Relaxed structures: Fm-3m K2O(110) on P-4m2 Si3Ge(112) [diamond structure (110)]

3 cells of K2O(110) on 2 of Si3Ge(112), with [1-1-2] along [11-1]; the film is strained by +0.0% and −0.2% in the plane and +0.3% along its normal. The learned potential PET-MAD placed the film on the substrate, for up to three pairs of terminations. DFT then relaxed up to 6 Å on each side of the interface, with the rest of the substrate held and the rest of the film rigid, and the same atoms of each slab alone.

The interface (24 Ge, 8 H, 54 K, 27 O and 72 Si atoms), relaxed in r2SCAN+rVV10:
185
Lattice="0 7.7543 0 -10.9406 0 0 0 0 56" pbc="T T F"
H -7.36 1.839 6.637
H -1.89 1.839 6.637
H -10.412 3.796 6.622
H -4.942 3.796 6.622
H -7.316 5.804 6.606
H -1.846 5.804 6.606
H -10.456 7.722 6.649
H -4.986 7.722 6.649
Si -9.533 3.798 7.83
Si -4.063 3.798 7.83
Ge -8.224 5.775 7.846
Ge -2.754 5.775 7.846
Si -8.218 1.865 7.863
Si -2.747 1.865 7.863
Si -9.588 7.719 7.865
Si -4.117 7.719 7.865
Si -6.826 1.853 9.75
Si -1.355 1.853 9.75
Ge -10.935 3.818 9.758
Ge -5.465 3.818 9.758
Si -6.844 5.774 9.785
Si -1.374 5.774 9.785
Si -5.474 7.686 9.778
Si -0.004 7.686 9.778
Ge -8.206 1.874 11.701
Ge -2.736 1.874 11.701
Si -9.575 3.836 11.725
Si -4.104 3.836 11.725
Si -8.204 5.747 11.706
Si -2.733 5.747 11.706
Si -9.567 7.663 11.682
Si -4.096 7.663 11.682
Si -5.47 3.805 13.638
Si 0 3.805 13.638
Si -6.838 5.724 13.619
Si -1.368 5.724 13.619
Ge -5.47 7.682 13.638
Ge 0 7.682 13.638
Si -6.838 1.885 13.658
Si -1.368 1.885 13.658
Si -8.205 1.875 15.577
Si -2.735 1.875 15.577
Si -9.573 3.794 15.558
Si -4.103 3.794 15.558
Ge -8.205 5.752 15.577
Ge -2.735 5.752 15.577
Si -9.573 7.71 15.596
Si -4.103 7.71 15.596
Si -6.838 1.865 17.496
Si -1.368 1.865 17.496
Ge -5.47 3.823 17.515
Ge 0 3.823 17.515
Si -6.838 5.781 17.535
Si -1.368 5.781 17.535
Si -5.47 7.7 17.515
Si 0 7.7 17.515
Si -9.573 7.69 19.435
Si -4.103 7.69 19.435
Ge -8.205 1.893 19.454
Ge -2.735 1.893 19.454
Si -9.573 3.851 19.473
Si -4.103 3.851 19.473
Si -8.205 5.77 19.454
Si -2.735 5.77 19.454
Si -6.838 1.922 21.412
Si -1.368 1.922 21.412
Si -5.47 3.841 21.392
Si 0 3.841 21.392
Si -6.838 5.76 21.373
Si -1.368 5.76 21.373
Ge -5.47 7.718 21.392
Ge 0 7.718 21.392
Si -8.205 1.911 23.331
Si -2.735 1.911 23.331
Si -9.573 3.831 23.312
Si -4.103 3.831 23.312
Ge -8.205 5.789 23.331
Ge -2.735 5.789 23.331
Si -9.573 7.746 23.35
Si -4.103 7.746 23.35
Si -1.354 1.894 25.224
Si -5.51 7.742 25.218
Si -6.896 1.903 25.339
Ge -10.915 3.839 25.325
Ge -5.488 3.824 25.252
Si -6.82 5.789 25.258
Si -1.353 5.798 25.32
Si -10.926 7.73 25.272
Ge -2.773 1.962 27.141
Si -4.085 7.692 27.078
Si -4.191 3.873 27.237
Si -2.777 5.742 27.218
Si -8.172 5.772 27.157
Si -9.522 7.683 27.153
Ge -8.167 1.904 27.45
Si -9.578 3.893 27.358
Ge -5.766 7.619 28.716
Si -1.025 1.942 28.751
Ge -10.903 7.617 29.055
Si -7.031 5.705 29.185
Si -1.548 5.871 29.229
Si -5.358 3.917 29.265
Si -0.01 3.987 29.328
Si -6.57 1.926 29.473
K -3.312 0.73 30.231
O -2.319 6.097 30.703
O -10.371 3.868 30.885
K -9.48 1.43 31.143
O -7.025 1.791 31.052
K -2.406 3.603 31.254
K -4.971 6.108 31.465
K -7.833 4.142 31.632
K -10.726 6.239 31.773
K -5.297 2.752 33.145
K -7.22 0.262 33.174
K -1.753 0.328 33.536
K -10.88 2.882 33.525
O -9.991 0.229 33.704
O -6.22 5.29 33.702
O -2.598 2.794 33.784
K -3.511 5.223 33.916
K -8.745 5.713 34.243
O -6.326 1.415 35.728
K -9.017 1.499 35.815
K -3.629 1.478 35.836
O -9.917 4.092 35.833
K -5.439 6.692 35.845
K -7.036 3.908 35.856
O -2.646 6.655 35.855
K -0.032 6.728 35.925
K -1.654 4.007 35.964
O -9.947 0.167 38.112
K -7.212 0.167 38.112
K -1.742 0.167 38.112
K -10.859 2.752 38.112
K -5.389 2.752 38.112
O -2.653 2.752 38.112
K -9.035 5.336 38.112
O -6.3 5.336 38.112
K -3.565 5.336 38.112
K -9.035 1.459 40.356
O -6.3 1.459 40.356
K -3.565 1.459 40.356
O -9.947 4.044 40.356
K -7.212 4.044 40.356
K -1.742 4.044 40.356
K -10.859 6.629 40.356
K -5.389 6.629 40.356
O -2.653 6.629 40.356
O -9.947 0.167 42.601
K -7.212 0.167 42.601
K -1.742 0.167 42.601
K -10.859 2.752 42.601
K -5.389 2.752 42.601
O -2.653 2.752 42.601
K -9.035 5.336 42.601
O -6.3 5.336 42.601
K -3.565 5.336 42.601
K -9.035 1.459 44.846
O -6.3 1.459 44.846
K -3.565 1.459 44.846
O -9.947 4.044 44.846
K -7.212 4.044 44.846
K -1.742 4.044 44.846
K -10.859 6.629 44.846
K -5.389 6.629 44.846
O -2.653 6.629 44.846
K -7.218 0.152 47.062
K -1.737 0.177 47.063
K -10.865 2.736 47.062
K -5.384 2.762 47.063
K -9.031 5.347 47.063
K -3.572 5.321 47.062
O -9.951 0.165 47.2
O -2.657 2.75 47.2
O -6.304 5.334 47.2
O -6.299 1.454 49.116
O -9.946 4.039 49.116
O -2.653 6.624 49.116
K -3.611 1.387 49.392
K -8.98 1.528 49.396
K -7.258 3.971 49.392
K -1.686 4.113 49.396
K -10.905 6.556 49.392
K -5.333 6.698 49.396

The strained slab of Fm-3m K2O(110) alone (54 K and 27 O atoms), relaxed in r2SCAN+rVV10:
81
Lattice="0 7.7543 0 -10.9406 0 0 0 0 32" pbc="T T F"
K -3.61 1.403 6.97
K -8.979 1.546 6.971
K -7.257 3.988 6.97
K -1.686 4.13 6.971
K -10.903 6.573 6.97
K -5.332 6.715 6.971
O -6.297 1.471 7.26
O -9.944 4.055 7.26
O -2.651 6.64 7.26
O -9.948 0.181 9.159
O -2.655 2.766 9.159
O -6.302 5.351 9.159
K -7.217 0.17 9.307
K -1.734 0.193 9.306
K -10.864 2.754 9.307
K -5.38 2.777 9.306
K -3.57 5.339 9.307
K -9.027 5.362 9.306
K -9.036 1.474 11.506
K -3.564 1.472 11.505
K -7.211 4.057 11.505
K -1.742 4.059 11.506
K -10.858 6.641 11.505
K -5.389 6.644 11.506
O -6.301 1.473 11.562
O -9.947 4.057 11.562
O -2.654 6.642 11.562
O -9.948 0.18 13.746
K -7.213 0.18 13.746
K -1.742 0.18 13.746
K -10.86 2.764 13.746
K -5.389 2.764 13.746
O -2.654 2.764 13.746
K -9.036 5.349 13.746
O -6.301 5.349 13.746
K -3.566 5.349 13.746
K -9.036 1.472 15.991
O -6.301 1.472 15.991
K -3.566 1.472 15.991
O -9.948 4.057 15.991
K -7.213 4.057 15.991
K -1.742 4.057 15.991
K -10.86 6.642 15.991
K -5.389 6.642 15.991
O -2.654 6.642 15.991
O -9.948 0.18 18.235
K -7.213 0.18 18.235
K -1.742 0.18 18.235
K -10.86 2.764 18.235
K -5.389 2.764 18.235
O -2.654 2.764 18.235
K -9.036 5.349 18.235
O -6.301 5.349 18.235
K -3.566 5.349 18.235
K -9.036 1.472 20.48
O -6.301 1.472 20.48
K -3.566 1.472 20.48
O -9.948 4.057 20.48
K -7.213 4.057 20.48
K -1.742 4.057 20.48
K -10.86 6.642 20.48
K -5.389 6.642 20.48
O -2.654 6.642 20.48
K -7.219 0.165 22.696
K -1.738 0.19 22.697
K -10.866 2.749 22.696
K -5.385 2.775 22.697
K -3.572 5.334 22.696
K -9.032 5.36 22.697
O -9.952 0.178 22.834
O -2.658 2.763 22.834
O -6.305 5.347 22.834
O -6.3 1.467 24.75
O -9.947 4.052 24.75
O -2.653 6.637 24.75
K -3.612 1.399 25.027
K -8.98 1.541 25.03
K -7.258 3.984 25.027
K -1.687 4.126 25.03
K -10.905 6.569 25.027
K -5.333 6.711 25.03
